Relaxed structures from a DFT study of AlCl3 adsorbed on Ge(111), with one H on each top Ge atom

They can include metastable forms and reference structures, such as a clean host or a free molecule. Learned potentials proposed many of the starting structures, and made any amorphous part.

A slab (AlCl3Ge54H18), relaxed in r2SCAN+rVV10 with the first 27 atoms held:
76
Lattice="11.9997 0 0 -5.9999 10.3921 0 0 0 31" pbc="T T F"
H 0 0 5
H 4 0 5
H 8 0 5
H -2 3.464 5
H 2 3.464 5
H 6 3.464 5
H -4 6.928 5
H 0 6.928 5
H 4 6.928 5
Ge 0 0 6.541
Ge 4 0 6.541
Ge 8 0 6.541
Ge -2 3.464 6.541
Ge 2 3.464 6.541
Ge 6 3.464 6.541
Ge -4 6.928 6.541
Ge 0 6.928 6.541
Ge 4 6.928 6.541
Ge 0 2.309 7.358
Ge 4 2.309 7.358
Ge 8 2.309 7.358
Ge -2 5.773 7.358
Ge 2 5.773 7.358
Ge 6 5.773 7.358
Ge -4 9.237 7.358
Ge 0 9.237 7.358
Ge 4 9.237 7.358
Ge 0.002 2.311 9.797
Ge 4.007 2.311 9.79
Ge 7.996 2.311 9.79
Ge -1.996 5.772 9.796
Ge 2.001 5.772 9.796
Ge 6.002 5.766 9.79
Ge -3.994 9.233 9.797
Ge 0.002 9.234 9.796
Ge 3.999 9.234 9.797
Ge 2.009 1.155 10.604
Ge 6.003 1.151 10.608
Ge 9.998 1.155 10.604
Ge 0.004 4.618 10.62
Ge 4.002 4.617 10.609
Ge 8.004 4.617 10.608
Ge -1.995 8.079 10.621
Ge 2.002 8.079 10.62
Ge 6.004 8.074 10.605
Ge 2.048 1.175 13.049
Ge 6.004 1.154 13.044
Ge 9.96 1.177 13.048
Ge 4.007 4.614 13.045
Ge 8.001 4.614 13.044
Ge 6.006 8.03 13.049
Ge 0.005 4.616 13.063
Ge -1.993 8.078 13.063
Ge 2.004 8.079 13.063
Ge -5.995 10.389 13.657
Ge 6.005 3.46 13.833
Ge 0.007 6.923 13.85
Ge -1.999 3.476 13.851
Ge 2.01 3.475 13.851
Ge -3.981 6.912 13.851
Ge 3.995 6.912 13.851
Ge -1.977 10.383 13.851
Ge 1.989 10.384 13.851
H -5.993 10.389 15.255
H 4.032 0.014 15.387
H 7.985 0.015 15.387
H 2.037 3.467 15.387
H 6.008 3.458 15.373
H 9.978 3.468 15.386
H 0.01 6.922 15.389
H 4.015 6.893 15.387
H 8.003 6.891 15.387
Al -5.993 10.385 17.039
Cl 0.004 2.066 17.355
Cl -4.196 9.35 17.35
Cl 4.212 9.346 17.351

A slab (Ge54H18), relaxed in r2SCAN+rVV10 with the first 27 atoms held:
72
Lattice="11.9997 0 0 -5.9999 10.3921 0 0 0 27" pbc="T T F"
H 0 0 5
H 4 0 5
H 8 0 5
H -2 3.464 5
H 2 3.464 5
H 6 3.464 5
H -4 6.928 5
H 0 6.928 5
H 4 6.928 5
Ge 0 0 6.541
Ge 4 0 6.541
Ge 8 0 6.541
Ge -2 3.464 6.541
Ge 2 3.464 6.541
Ge 6 3.464 6.541
Ge -4 6.928 6.541
Ge 0 6.928 6.541
Ge 4 6.928 6.541
Ge 0 2.309 7.358
Ge 4 2.309 7.358
Ge 8 2.309 7.358
Ge -2 5.773 7.358
Ge 2 5.773 7.358
Ge 6 5.773 7.358
Ge -4 9.237 7.358
Ge 0 9.237 7.358
Ge 4 9.237 7.358
Ge 0.002 2.308 9.794
Ge 4.003 2.308 9.794
Ge 8.003 2.308 9.794
Ge -1.997 5.771 9.794
Ge 2.003 5.772 9.793
Ge 6.002 5.772 9.793
Ge -3.998 9.235 9.794
Ge 0.003 9.235 9.794
Ge 4.003 9.235 9.793
Ge 2.004 1.152 10.61
Ge 6.004 1.152 10.61
Ge 10.004 1.151 10.61
Ge 0.005 4.616 10.61
Ge 4.004 4.616 10.61
Ge 8.004 4.616 10.61
Ge -1.996 8.08 10.61
Ge 2.004 8.08 10.61
Ge 6.004 8.08 10.61
Ge 2.006 1.151 13.05
Ge 6.006 1.151 13.05
Ge 10.006 1.151 13.049
Ge 0.006 4.615 13.049
Ge 4.006 4.615 13.05
Ge 8.006 4.615 13.049
Ge -1.994 8.079 13.05
Ge 2.006 8.079 13.05
Ge 6.005 8.079 13.049
Ge -1.993 3.46 13.832
Ge 2.007 3.46 13.832
Ge 6.007 3.46 13.832
Ge -3.993 6.923 13.832
Ge 0.008 6.923 13.832
Ge 4.007 6.923 13.832
Ge -5.993 10.387 13.832
Ge -1.993 10.387 13.832
Ge 2.008 10.387 13.832
H -1.99 3.459 15.374
H 2.009 3.458 15.374
H 6.01 3.459 15.374
H -3.991 6.922 15.374
H 0.011 6.921 15.374
H 4.01 6.923 15.373
H -5.991 10.385 15.374
H -1.99 10.386 15.374
H 2.01 10.386 15.374
